Relaxed structures: Pnnm OsAs2(010) on R3m Sb2TeSe2(0001)

6 cells of OsAs2(010) on 7 of Sb2TeSe2(0001), with [103] along [41-50]; the film is strained by +3.8% and +0.6% in the plane and −0.3% along its normal. The learned potential PET-MAD placed the film on the substrate, for up to three pairs of terminations. DFT then relaxed up to 6 Å on each side of the interface, with the rest of the substrate held and the rest of the film rigid, and the same atoms of each slab alone.

The interface (96 As, 48 Os, 42 Sb, 42 Se and 21 Te atoms), relaxed in r2SCAN+rVV10:
249
Lattice="-2.0567 10.6871 0 -8.227 -7.1247 0 0 0 67.2" pbc="T T F"
Se -8.222 -4.75 7.298
Se -6.165 -1.188 7.298
Se -2.052 -1.188 7.298
Se -8.222 2.375 7.298
Se -4.108 2.375 7.298
Se -6.165 5.937 7.298
Se -2.052 5.937 7.298
Sb -6.168 -3.563 8.793
Sb -8.225 0 8.793
Sb -4.111 0 8.793
Sb -10.281 3.562 8.793
Sb -6.168 3.562 8.793
Sb -2.054 3.562 8.793
Sb -4.111 7.124 8.793
Se -8.221 -2.372 10.624
Se -4.108 -2.373 10.624
Se -6.165 1.19 10.624
Se -2.051 1.19 10.624
Se -8.221 4.752 10.624
Se -4.108 4.752 10.624
Se -2.051 8.315 10.624
Sb -8.227 -4.75 12.473
Sb -6.17 -1.188 12.473
Sb -2.057 -1.188 12.473
Sb -8.227 2.375 12.473
Sb -4.114 2.375 12.473
Sb -6.17 5.937 12.473
Sb -2.057 5.937 12.473
Te -6.17 -3.562 14.242
Te -8.227 0 14.242
Te -4.114 0 14.242
Te 0 0 14.242
Te -6.17 3.562 14.242
Te -2.057 3.562 14.242
Te -4.114 7.125 14.242
Se -8.227 -2.375 17.231
Se -4.114 -2.375 17.231
Se -6.17 1.187 17.231
Se -2.057 1.188 17.231
Se -8.227 4.75 17.231
Se -4.114 4.75 17.231
Se -2.057 8.312 17.231
Sb -8.227 -4.75 18.737
Sb -6.17 -1.188 18.737
Sb -2.057 -1.188 18.737
Sb -8.227 2.375 18.737
Sb -4.114 2.375 18.737
Sb -6.17 5.937 18.737
Sb -2.057 5.937 18.737
Se -6.17 -3.562 20.544
Se -8.227 0 20.544
Se -4.114 0 20.544
Se 0 0 20.544
Se -6.17 3.562 20.544
Se -2.057 3.562 20.544
Se -4.114 7.125 20.544
Sb -8.227 -2.375 22.392
Sb -4.114 -2.375 22.392
Sb -6.17 1.187 22.392
Sb -2.057 1.188 22.392
Sb -8.227 4.75 22.392
Sb -4.114 4.75 22.392
Sb -2.057 8.312 22.392
Te -8.227 -4.75 24.161
Te -6.17 -1.188 24.161
Te -2.057 -1.188 24.161
Te -8.227 2.375 24.161
Te -4.114 2.375 24.161
Te -6.17 5.937 24.161
Te -2.057 5.937 24.161
Se -6.17 -3.562 27.149
Se -8.227 0 27.149
Se -4.114 0 27.149
Se 0 0 27.149
Se -6.17 3.562 27.149
Se -2.057 3.562 27.149
Se -4.114 7.125 27.149
Sb -8.227 -2.375 28.656
Sb -4.114 -2.375 28.656
Sb -6.17 1.187 28.656
Sb -2.057 1.188 28.656
Sb -8.227 4.75 28.656
Sb -4.114 4.75 28.656
Sb -2.057 8.312 28.656
Se -8.212 -4.845 30.435
Se -6.164 -1.185 30.403
Se -2.144 -1.141 30.452
Se -8.269 2.263 30.46
Se -6.207 5.903 30.475
Se -2.139 5.985 30.541
Se -4.075 2.381 30.564
Sb -4.112 -0.008 32.08
Sb -9.972 3.593 32.245
Sb -4.123 6.982 32.172
Sb -2.162 3.379 32.261
Sb -6.903 3.847 32.636
Sb -8.226 -0.18 32.927
Sb -6.216 -3.577 33.125
Te -4.146 4.676 33.895
Te -2.125 1.08 33.996
Te -2.178 8.244 34.203
Te -4.056 -2.214 34.268
Te -6.226 1.353 34.269
Te -8.262 -2.458 34.835
Te -7.996 5.02 35.112
As -2.764 3.638 36.645
As -4.701 5.997 36.631
As -0.649 1.346 36.732
As -8.933 2.539 36.696
As -6.925 0.272 36.8
As -5.05 -2.509 36.886
Os -7.389 -1.966 37.373
Os -6.961 5.812 37.447
Os -9.274 0.268 37.569
Os -2.983 1.344 37.579
Os -5.013 3.678 37.611
Os -3.01 9.723 37.578
As -7.354 -4.447 38.22
As -3.378 -1.041 38.226
As -5.356 1.389 38.346
As -7.45 3.645 38.328
As -1.397 4.956 38.265
As -3.378 7.322 38.314
As -6.544 -1.611 39.682
As -6.459 6.611 39.71
As -8.569 0.755 39.758
As -2.335 1.927 39.751
As -4.408 4.291 39.769
As -2.367 10.282 39.754
Os -8.189 -5.179 40.545
Os -4.158 -1.698 40.492
Os -6.162 0.703 40.547
Os -8.217 3.076 40.569
Os -2.051 4.283 40.554
Os -4.111 6.674 40.559
As -7.92 -2.862 41.359
As -3.812 0.653 41.363
As -5.876 3.043 41.386
As -7.909 5.429 41.367
As -1.764 6.61 41.38
As -3.835 8.997 41.362
As -4.824 -2.286 42.803
As -6.88 0.089 42.803
As -0.71 1.276 42.803
As -8.937 2.464 42.803
As -2.767 3.651 42.803
As -4.824 6.026 42.803
Os -7.202 -2.248 43.624
Os -9.259 0.127 43.624
Os -3.089 1.314 43.624
Os -5.146 3.689 43.624
Os -7.202 6.064 43.624
Os -3.089 9.627 43.624
As -7.521 -4.588 44.444
As -3.407 -1.026 44.444
As -5.464 1.349 44.444
As -7.521 3.724 44.444
As -1.35 4.912 44.444
As -3.407 7.287 44.444
As -6.491 -1.618 45.894
As -8.548 0.757 45.894
As -2.377 1.944 45.894
As -4.434 4.319 45.894
As -6.491 6.694 45.894
As -2.378 10.256 45.894
Os -8.233 -5.212 46.714
Os -4.12 -1.65 46.714
Os -6.177 0.725 46.714
Os -8.233 3.1 46.714
Os -2.063 4.287 46.714
Os -4.12 6.662 46.714
As -7.913 -2.872 47.533
As -3.8 0.69 47.533
As -5.856 3.065 47.533
As -7.913 5.44 47.533
As -1.743 6.627 47.533
As -3.8 9.002 47.533
As -4.824 -2.286 48.984
As -6.88 0.089 48.984
As -0.71 1.276 48.984
As -8.937 2.464 48.984
As -2.767 3.651 48.984
As -4.824 6.026 48.984
Os -7.202 -2.248 49.805
Os -9.259 0.127 49.805
Os -3.089 1.314 49.805
Os -5.146 3.689 49.805
Os -7.202 6.064 49.805
Os -3.089 9.627 49.805
As -7.521 -4.588 50.625
As -3.407 -1.026 50.625
As -5.464 1.349 50.625
As -7.521 3.724 50.625
As -1.35 4.912 50.625
As -3.407 7.287 50.625
As -6.491 -1.618 52.075
As -8.548 0.757 52.075
As -2.377 1.944 52.075
As -4.434 4.319 52.075
As -6.491 6.694 52.075
As -2.378 10.256 52.075
Os -8.233 -5.212 52.895
Os -4.12 -1.65 52.895
Os -6.177 0.725 52.895
Os -8.233 3.1 52.895
Os -2.063 4.287 52.895
Os -4.12 6.662 52.895
As -7.913 -2.872 53.714
As -3.8 0.69 53.714
As -5.856 3.065 53.714
As -7.913 5.44 53.714
As -1.743 6.627 53.714
As -3.8 9.002 53.714
As -4.856 -2.297 55.147
As -6.913 0.078 55.147
As -0.743 1.265 55.147
As -8.97 2.453 55.147
As -2.799 3.64 55.147
As -4.856 6.015 55.147
Os -7.193 -2.245 55.976
Os -9.25 0.13 55.976
Os -3.08 1.317 55.976
Os -5.136 3.692 55.976
Os -7.193 6.067 55.976
Os -3.08 9.629 55.976
As -7.515 -4.6 56.769
As -3.402 -1.037 56.769
As -5.459 1.338 56.769
As -7.515 3.713 56.769
As -1.345 4.9 56.769
As -3.402 7.275 56.769
As -6.454 -1.602 58.265
As -8.51 0.772 58.265
As -2.34 1.96 58.265
As -4.397 4.335 58.265
As -6.454 6.71 58.265
As -2.34 10.272 58.265
Os -8.153 -5.154 58.94
Os -4.04 -1.592 58.94
Os -6.096 0.783 58.94
Os -8.153 3.158 58.94
Os -1.983 4.345 58.94
Os -4.04 6.72 58.94
As -7.936 -2.882 59.914
As -3.822 0.681 59.914
As -5.879 3.055 59.914
As -7.936 5.43 59.914
As -1.766 6.618 59.914
As -3.822 8.993 59.914

The strained slab of Pnnm OsAs2(010) alone (96 As and 48 Os atoms), relaxed in r2SCAN+rVV10:
144
Lattice="-2.0567 10.6871 0 -8.227 -7.1247 0 0 0 38.4" pbc="T T F"
As -4.967 -2.392 7.53
As -7.023 -0.016 7.53
As -0.853 1.171 7.531
As -9.08 2.359 7.53
As -2.91 3.546 7.531
As -4.967 5.921 7.53
Os -7.253 -2.291 8.531
Os -9.31 0.084 8.53
Os -3.139 1.271 8.53
Os -5.196 3.646 8.531
Os -7.253 6.021 8.53
Os -3.139 9.583 8.531
As -7.618 -4.686 9.187
As -3.505 -1.124 9.187
As -5.562 1.251 9.187
As -7.618 3.626 9.187
As -1.448 4.813 9.187
As -3.505 7.188 9.187
As -6.586 -1.714 10.678
As -8.643 0.661 10.678
As -2.472 1.848 10.678
As -4.529 4.224 10.678
As -6.586 6.598 10.678
As -2.472 10.161 10.678
Os -8.328 -5.302 11.486
Os -4.215 -1.74 11.486
Os -6.271 0.635 11.486
Os -8.328 3.01 11.486
Os -2.158 4.197 11.486
Os -4.215 6.572 11.486
As -8.032 -2.968 12.305
As -3.918 0.595 12.305
As -5.975 2.97 12.305
As -8.032 5.344 12.305
As -1.862 6.532 12.305
As -3.919 8.907 12.305
As -4.928 -2.366 13.743
As -6.985 0.009 13.743
As -0.815 1.196 13.743
As -9.042 2.384 13.743
As -2.872 3.571 13.743
As -4.928 5.946 13.743
Os -7.307 -2.328 14.563
Os -9.364 0.047 14.563
Os -3.194 1.234 14.563
Os -5.25 3.609 14.563
Os -7.307 5.984 14.563
Os -3.194 9.547 14.563
As -7.625 -4.668 15.383
As -3.512 -1.106 15.383
As -5.569 1.269 15.383
As -7.625 3.644 15.383
As -1.455 4.832 15.383
As -3.512 7.207 15.383
As -6.596 -1.698 16.833
As -8.652 0.677 16.833
As -2.482 1.864 16.833
As -4.539 4.239 16.833
As -6.596 6.614 16.833
As -2.482 10.176 16.833
Os -8.338 -5.292 17.654
Os -4.225 -1.73 17.654
Os -6.281 0.645 17.654
Os -8.338 3.02 17.654
Os -2.168 4.207 17.654
Os -4.225 6.582 17.654
As -8.018 -2.952 18.473
As -3.904 0.61 18.473
As -5.961 2.985 18.473
As -8.018 5.36 18.473
As -1.848 6.547 18.473
As -3.904 8.922 18.473
As -4.928 -2.366 19.924
As -6.985 0.009 19.924
As -0.815 1.196 19.924
As -9.042 2.384 19.924
As -2.872 3.571 19.924
As -4.928 5.946 19.924
Os -7.307 -2.328 20.744
Os -9.364 0.047 20.744
Os -3.194 1.234 20.744
Os -5.25 3.609 20.744
Os -7.307 5.984 20.744
Os -3.194 9.547 20.744
As -7.625 -4.668 21.564
As -3.512 -1.106 21.564
As -5.569 1.269 21.564
As -7.625 3.644 21.564
As -1.455 4.832 21.564
As -3.512 7.207 21.564
As -6.596 -1.698 23.014
As -8.652 0.677 23.014
As -2.482 1.864 23.014
As -4.539 4.239 23.014
As -6.596 6.614 23.014
As -2.482 10.176 23.014
Os -8.338 -5.292 23.834
Os -4.225 -1.73 23.834
Os -6.281 0.645 23.834
Os -8.338 3.02 23.834
Os -2.168 4.207 23.834
Os -4.225 6.582 23.834
As -8.018 -2.952 24.653
As -3.904 0.61 24.653
As -5.961 2.985 24.653
As -8.018 5.36 24.653
As -1.848 6.547 24.653
As -3.904 8.922 24.653
As -4.961 -2.377 26.086
As -7.017 -0.002 26.086
As -0.847 1.185 26.086
As -9.074 2.373 26.086
As -2.904 3.56 26.086
As -4.961 5.935 26.086
Os -7.298 -2.325 26.915
Os -9.354 0.05 26.915
Os -3.184 1.237 26.915
Os -5.241 3.612 26.915
Os -7.298 5.987 26.915
Os -3.184 9.549 26.915
As -7.62 -4.68 27.709
As -3.506 -1.117 27.709
As -5.563 1.258 27.709
As -7.62 3.633 27.709
As -1.45 4.82 27.709
As -3.506 7.195 27.709
As -6.558 -1.682 29.205
As -8.615 0.692 29.205
As -2.445 1.88 29.205
As -4.502 4.255 29.205
As -6.558 6.63 29.205
As -2.445 10.192 29.205
Os -8.258 -5.234 29.88
Os -4.144 -1.672 29.88
Os -6.201 0.703 29.88
Os -8.258 3.078 29.88
Os -2.088 4.266 29.88
Os -4.144 6.64 29.88
As -8.041 -2.962 30.853
As -3.927 0.601 30.853
As -5.984 2.976 30.853
As -8.041 5.35 30.853
As -1.87 6.538 30.853
As -3.927 8.913 30.853
